Relaxed structures: R3c BiFeO3(11-20) on Fd-3m Ge(110)

1 cell of BiFeO3(11-20) on 2 of Ge(110), with [1-10-1] along [001]; the film is strained by +1.8% and +1.0% in the plane and −0.8% along its normal. The learned potential PET-MAD placed the film on the substrate, for up to three pairs of terminations. DFT then relaxed up to 6 Å on each side of the interface, with the rest of the substrate held and the rest of the film rigid, and the same atoms of each slab alone.

The strained slab of R3c BiFeO3(11-20) alone (14 Bi, 14 Fe and 42 O atoms), relaxed in r2SCAN+rVV10:
70
Lattice="0 5.658 0 -8.0016 0 0 0 0 32" pbc="T T F"
O -4.078 0.815 6.543
O -0.27 3.235 6.559
O -7.175 0.379 6.991
Bi -1.201 4.973 7.156
Bi -5.335 4.997 7.366
Fe -7.37 2.104 7.646
Fe -3.879 2.156 7.723
O -2.879 3.727 8.118
O -5.657 2.537 8.253
O -3.081 1.315 9.145
O -0.436 4.562 9.108
O -0.16 1.83 9.37
O -5.331 5.289 9.531
Bi -1.911 3.051 10.032
Fe -0.182 0.23 10.524
Fe -3.876 0.327 10.57
Bi -6.125 2.944 10.589
O -1.952 0.151 11.038
O -4.375 1.873 11.6
O -7.465 4.423 11.69
O -7.477 1.545 11.904
O -4.018 4.703 12.105
O -1.909 3.228 12.888
Fe -4.023 2.956 13.242
Fe -0.023 2.956 13.24
Bi -6.235 5.464 13.246
Bi -2.234 5.465 13.236
O -5.909 3.229 13.594
O -0.019 4.704 14.375
O -3.583 1.572 14.507
O -3.582 4.403 14.73
O -0.017 1.874 14.861
O -5.91 0.399 15.644
Fe -4.024 0.127 15.996
Fe -0.023 0.127 15.998
Bi -6.235 2.636 15.992
Bi -2.234 2.635 16.003
O -1.909 0.4 16.351
O -4.02 1.875 17.131
O -7.583 4.401 17.263
O -7.583 1.574 17.486
O -4.018 4.703 17.618
O -1.909 3.228 18.4
Bi -2.234 5.465 18.748
Fe -4.023 2.956 18.754
Fe -0.023 2.956 18.753
Bi -6.235 5.464 18.759
O -5.909 3.229 19.107
O -0.019 4.704 19.887
O -3.583 1.572 20.019
O -3.563 4.372 20.249
O -0.042 1.866 20.346
O -5.816 0.335 21.016
Bi -6.065 2.51 21.326
Fe -0.066 0.039 21.536
Bi -2.172 2.589 21.462
Fe -3.989 0.008 21.607
O -1.948 0.392 21.876
O -4.106 1.809 22.638
O -7.279 1.371 22.801
O -7.639 4.418 22.914
O -4.376 4.636 23.224
O -1.681 2.66 23.754
Fe -7.867 2.592 24.122
Fe -4.437 2.976 24.136
Bi -6.402 5.478 24.319
Bi -2.268 0.771 24.613
O -6.242 3.248 24.765
O -0.206 1.058 25.269
O -3.671 2.075 25.494

The interface (14 Bi, 14 Fe, 44 Ge, 4 H and 42 O atoms), relaxed in r2SCAN+rVV10:
118
Lattice="0 5.658 0 -8.0016 0 0 0 0 56" pbc="T T F"
H -7.991 1.942 7.058
H -3.99 1.942 7.058
H -6 5.136 7.054
H -1.999 5.136 7.054
Ge -7.998 2.852 8.3
Ge -3.997 2.852 8.3
Ge -5.997 4.229 8.3
Ge -1.997 4.229 8.3
Ge -5.998 0.001 10.271
Ge -1.997 0.001 10.271
Ge -7.998 1.418 10.271
Ge -3.997 1.418 10.271
Ge -8 2.829 12.274
Ge -3.999 2.829 12.274
Ge -5.999 4.246 12.273
Ge -1.998 4.246 12.273
Ge -6.001 0 14.274
Ge -2 0 14.274
Ge -4.001 1.415 14.274
Ge 0 1.415 14.274
Ge -4.001 2.829 16.275
Ge 0 2.829 16.275
Ge -6.001 4.244 16.275
Ge -2 4.244 16.275
Ge -6.001 0 18.275
Ge -2 0 18.275
Ge -4.001 1.415 18.275
Ge 0 1.415 18.275
Ge -4.001 2.829 20.275
Ge 0 2.829 20.275
Ge -6.001 4.244 20.275
Ge -2 4.244 20.275
Ge -6.001 0 22.276
Ge -2 0 22.276
Ge -4.001 1.415 22.276
Ge 0 1.415 22.276
Ge -7.957 2.885 24.226
Ge -2.037 4.188 24.224
Ge -5.948 4.286 24.32
Ge -4.032 2.763 24.354
Ge -2.034 0.055 26.105
Ge -7.999 1.385 26.126
Ge -5.964 0.011 26.391
Ge -3.962 1.533 26.538
Ge -0.176 2.679 28.157
Ge -1.802 4.517 28.174
Ge -6.188 4.076 28.378
Ge -3.822 3.232 28.71
O -6.708 4.992 29.923
O -3.085 2.063 30.043
Bi -1.099 0.869 30.061
O -4.102 4.362 30.357
Bi -4.88 0.547 31.198
Fe -2.774 3.685 31.513
Fe -7.135 3.923 31.492
O -0.941 3.756 31.628
O -6.337 2.474 32.404
O -3.34 5.364 32.53
O -6.428 5.252 32.65
O -3.111 2.576 32.985
O -0.844 1.159 33.773
Fe -2.904 0.829 34
Fe -6.953 0.885 34.001
Bi -5.072 3.372 34.049
Bi -1.087 3.294 34.174
O -4.892 1.207 34.45
O -7.043 2.679 35.134
O -2.506 5.135 35.316
O -2.493 2.297 35.572
O -6.962 5.48 35.654
O -4.853 4.005 36.437
Bi -5.178 0.585 36.785
Bi -1.177 0.583 36.795
Fe -6.967 3.733 36.79
Fe -2.967 3.733 36.789
O -0.851 4.006 37.143
O -2.963 5.481 37.924
O -6.526 2.349 38.055
O -6.526 5.18 38.279
O -2.961 2.651 38.41
O -0.852 1.176 39.193
Fe -6.968 0.904 39.545
Fe -2.966 0.904 39.547
Bi -1.177 3.414 39.541
Bi -5.178 3.412 39.552
O -4.852 1.177 39.9
O -6.964 2.652 40.68
O -2.525 5.178 40.812
O -2.525 2.351 41.035
O -6.962 5.48 41.166
O -4.853 4.005 41.949
Bi -5.178 0.585 42.297
Bi -1.177 0.583 42.308
Fe -6.967 3.733 42.303
Fe -2.967 3.733 42.301
O -0.851 4.006 42.656
O -2.963 5.481 43.436
O -6.526 2.349 43.568
O -6.528 5.168 43.745
O -2.986 2.695 43.938
O -0.917 1.143 44.664
Fe -7.057 0.874 45.017
Bi -5.228 3.388 45.008
Bi -1.174 3.427 45.038
Fe -2.875 0.879 45.105
O -4.75 1.179 45.432
O -7 2.551 46.071
O -2.445 5.057 46.307
O -6.908 5.409 46.501
O -2.413 2.301 46.621
Bi -5.181 0.381 47.619
O -5 3.664 47.604
Fe -3.108 3.675 47.622
Fe -6.793 3.001 47.896
Bi -0.972 0.12 48.145
O -0.141 3.945 48.559
O -6.632 1.406 48.766
O -2.701 4.793 48.964

The strained slab of R3c BiFeO3(11-20) alone (14 Bi, 14 Fe and 42 O atoms), relaxed in r2SCAN+rVV10:
70
Lattice="0 5.658 0 -8.0016 0 0 0 0 32" pbc="T T F"
O -2.912 4.666 6.449
O -2.812 1.603 6.66
O -5.568 3.864 6.83
Bi -4.644 0.096 7.179
Bi -1.417 0.249 7.543
Fe -2.7 3.164 7.59
O -0.828 3.503 7.879
Fe -6.939 3.512 7.973
O -3.139 5.439 8.836
O -6.353 2.071 8.993
O -6.603 4.886 9.22
O -3.073 2.603 9.376
O -0.88 1.059 9.966
Fe -6.942 0.72 10.329
Fe -2.977 0.821 10.477
Bi -1.123 3.246 10.5
Bi -5.153 3.267 10.505
O -4.849 1.068 10.919
O -7.068 2.59 11.572
O -2.471 5.064 11.706
O -2.449 2.228 11.952
O -6.957 5.417 12.071
O -4.848 3.942 12.854
Bi -5.173 0.521 13.202
Bi -1.172 0.519 13.213
Fe -6.962 3.67 13.208
Fe -2.962 3.67 13.206
O -0.847 3.943 13.56
O -2.958 5.417 14.341
O -6.521 2.285 14.473
O -6.521 5.116 14.696
O -2.956 2.588 14.828
O -0.848 1.113 15.61
Fe -6.963 0.841 15.962
Fe -2.961 0.841 15.964
Bi -5.173 3.349 15.969
Bi -1.172 3.35 15.958
O -4.847 1.114 16.317
O -6.959 2.588 17.097
O -2.521 5.114 17.229
O -2.52 2.287 17.453
O -6.957 5.417 17.584
O -4.848 3.942 18.366
Bi -5.173 0.521 18.715
Bi -1.172 0.519 18.725
Fe -6.962 3.67 18.72
Fe -2.962 3.67 18.719
O -0.847 3.943 19.073
O -2.958 5.417 19.853
O -6.521 2.285 19.985
O -6.523 5.105 20.162
O -2.981 2.631 20.356
O -0.912 1.08 21.082
Fe -7.053 0.81 21.435
Bi -5.223 3.325 21.425
Fe -2.87 0.815 21.523
Bi -1.17 3.364 21.455
O -4.746 1.116 21.849
O -6.995 2.487 22.488
O -2.441 4.994 22.724
O -6.903 5.346 22.919
O -2.408 2.238 23.039
Bi -5.176 0.318 24.036
O -4.996 3.601 24.021
Fe -3.103 3.612 24.039
Fe -6.788 2.938 24.313
Bi -0.968 0.057 24.562
O -0.136 3.881 24.976
O -6.627 1.342 25.183
O -2.696 4.73 25.381

The interface (14 Bi, 14 Fe, 44 Ge, 4 H and 42 O atoms), relaxed in r2SCAN+rVV10:
118
Lattice="0 5.658 0 -8.0016 0 0 0 0 56" pbc="T T F"
H -7.991 1.942 7.286
H -3.99 1.942 7.286
H -6 5.136 7.282
H -1.999 5.136 7.282
Ge -7.998 2.852 8.528
Ge -3.997 2.852 8.528
Ge -5.997 4.229 8.527
Ge -1.997 4.229 8.527
Ge -5.998 0.001 10.499
Ge -1.997 0.001 10.499
Ge -7.998 1.418 10.499
Ge -3.997 1.418 10.499
Ge -8 2.829 12.501
Ge -3.999 2.829 12.501
Ge -5.999 4.246 12.501
Ge -1.998 4.246 12.501
Ge -6.001 0 14.502
Ge -2 0 14.502
Ge -4.001 1.415 14.502
Ge 0 1.415 14.502
Ge -4.001 2.829 16.502
Ge 0 2.829 16.502
Ge -6.001 4.244 16.502
Ge -2 4.244 16.502
Ge -6.001 0 18.503
Ge -2 0 18.503
Ge -4.001 1.415 18.503
Ge 0 1.415 18.503
Ge -4.001 2.829 20.503
Ge 0 2.829 20.503
Ge -6.001 4.244 20.503
Ge -2 4.244 20.503
Ge -6.001 0 22.503
Ge -2 0 22.503
Ge -4.001 1.415 22.503
Ge 0 1.415 22.503
Ge -1.976 4.188 24.438
Ge -7.965 2.794 24.529
Ge -4.047 2.862 24.489
Ge -6.035 4.282 24.538
Ge -2.004 0.087 26.281
Ge -4.029 1.379 26.42
Ge -0.003 1.447 26.595
Ge -6.016 5.615 26.626
Ge -2.22 4.291 28.14
Ge -3.852 2.529 28.541
Ge -5.871 3.95 28.538
Ge -0.204 2.947 28.576
O -2.819 5.331 29.521
O -7.916 0.118 29.983
O -5.532 4.538 30.27
Bi -1.709 1.355 30.472
Bi -6.037 1.026 30.908
Fe -7.91 4.232 31.127
Fe -3.638 4.375 31.098
O -1.715 4.072 31.509
O -4.104 0.272 32.059
O -7.212 2.723 32.121
O -7.185 5.561 32.453
O -3.912 3.113 32.556
O -1.686 1.578 33.408
Fe -3.762 1.283 33.637
Fe -7.79 1.311 33.704
Bi -5.88 3.788 33.739
Bi -1.958 3.75 33.794
O -5.688 1.594 34.097
O -7.834 3.072 34.798
O -3.366 5.555 34.943
O -3.39 2.7 35.209
O -7.811 0.227 35.305
O -5.702 4.41 36.087
Bi -6.027 0.989 36.436
Bi -2.026 0.988 36.446
Fe -7.816 4.138 36.441
Fe -3.816 4.138 36.44
O -1.7 4.411 36.794
O -3.812 0.227 37.574
O -7.375 2.754 37.706
O -7.375 5.585 37.93
O -3.81 3.056 38.061
O -1.701 1.581 38.843
Fe -7.817 1.309 39.196
Fe -3.815 1.309 39.197
Bi -6.027 3.817 39.202
Bi -2.026 3.818 39.192
O -5.701 1.582 39.55
O -7.813 3.056 40.331
O -3.374 5.583 40.462
O -3.374 2.756 40.686
O -7.811 0.227 40.817
O -5.702 4.41 41.6
Bi -6.027 0.989 41.948
Bi -2.026 0.988 41.959
Fe -7.816 4.138 41.954
Fe -3.816 4.138 41.952
O -1.7 4.411 42.306
O -3.812 0.227 43.087
O -7.375 2.754 43.219
O -7.38 5.559 43.422
O -3.774 3.059 43.562
O -1.625 1.609 44.271
Bi -5.958 3.801 44.646
Bi -1.857 3.768 44.562
Fe -7.745 1.288 44.729
Fe -3.819 1.345 44.686
O -5.704 1.586 44.995
O -3.15 0.001 45.863
O -7.802 3.096 45.857
O -3.283 2.645 46.207
O 0 0.295 46.319
O -5.509 4.415 46.821
Fe -3.673 4.253 47.143
Fe -0.042 4.267 47.278
Bi -2.11 0.958 47.527
O -1.837 4.369 47.744
Bi -5.97 0.623 47.803
O -3.925 0.073 48.428
O -7.227 4.928 48.768

The strained slab of R3c BiFeO3(11-20) alone (14 Bi, 14 Fe and 42 O atoms), relaxed in r2SCAN+rVV10:
70
Lattice="0 5.658 0 -8.0016 0 0 0 0 33.6" pbc="T T F"
O -3.173 4.992 7.18
O -7.926 0.088 7.542
Bi -1.921 0.619 8.217
O -5.811 4.259 8.171
Bi -6.105 0.913 8.462
Fe -4.005 4.216 8.637
Fe -7.645 4.154 8.775
O -1.52 4.38 9.173
O -4.065 0.186 9.679
O -7.266 2.522 9.708
O -3.815 3.011 10.136
O -7.126 5.519 10.106
O -1.684 1.494 10.97
Fe -3.752 1.212 11.239
Fe -7.797 1.271 11.292
Bi -1.991 3.715 11.321
Bi -5.846 3.71 11.428
O -5.66 1.535 11.724
O -7.788 3.034 12.384
O -3.343 5.484 12.54
O -3.41 2.649 12.813
O -7.796 0.186 12.9
O -5.687 4.37 13.683
Bi -6.012 0.949 14.031
Bi -2.011 0.947 14.042
Fe -7.801 4.098 14.037
Fe -3.801 4.098 14.035
O -1.685 4.37 14.39
O -3.797 0.187 15.17
O -7.36 2.713 15.302
O -7.36 5.544 15.525
O -3.795 3.015 15.657
O -1.686 1.541 16.439
Fe -7.802 1.269 16.791
Fe -3.8 1.268 16.793
Bi -6.012 3.776 16.798
Bi -2.011 3.778 16.787
O -5.686 1.541 17.146
O -7.798 3.016 17.926
O -3.359 5.542 18.058
O -3.359 2.715 18.282
O -7.796 0.186 18.413
O -5.687 4.37 19.195
Bi -6.012 0.949 19.544
Fe -7.801 4.098 19.549
Fe -3.801 4.098 19.548
Bi -2.011 0.947 19.554
O -1.685 4.37 19.902
O -3.797 0.187 20.682
O -7.36 2.713 20.814
O -7.365 5.518 21.017
O -3.759 3.018 21.157
O -1.611 1.568 21.866
Bi -1.842 3.728 22.157
Bi -5.943 3.76 22.241
Fe -7.73 1.248 22.324
Fe -3.805 1.304 22.281
O -5.689 1.545 22.59
O -7.787 3.056 23.453
O -3.135 5.618 23.459
O -3.268 2.605 23.803
O -7.987 0.255 23.914
O -5.494 4.374 24.416
Fe -3.658 4.212 24.738
Fe -0.028 4.226 24.874
Bi -2.095 0.917 25.122
O -1.822 4.329 25.34
Bi -5.956 0.583 25.398
O -3.91 0.032 26.024
O -7.212 4.888 26.363
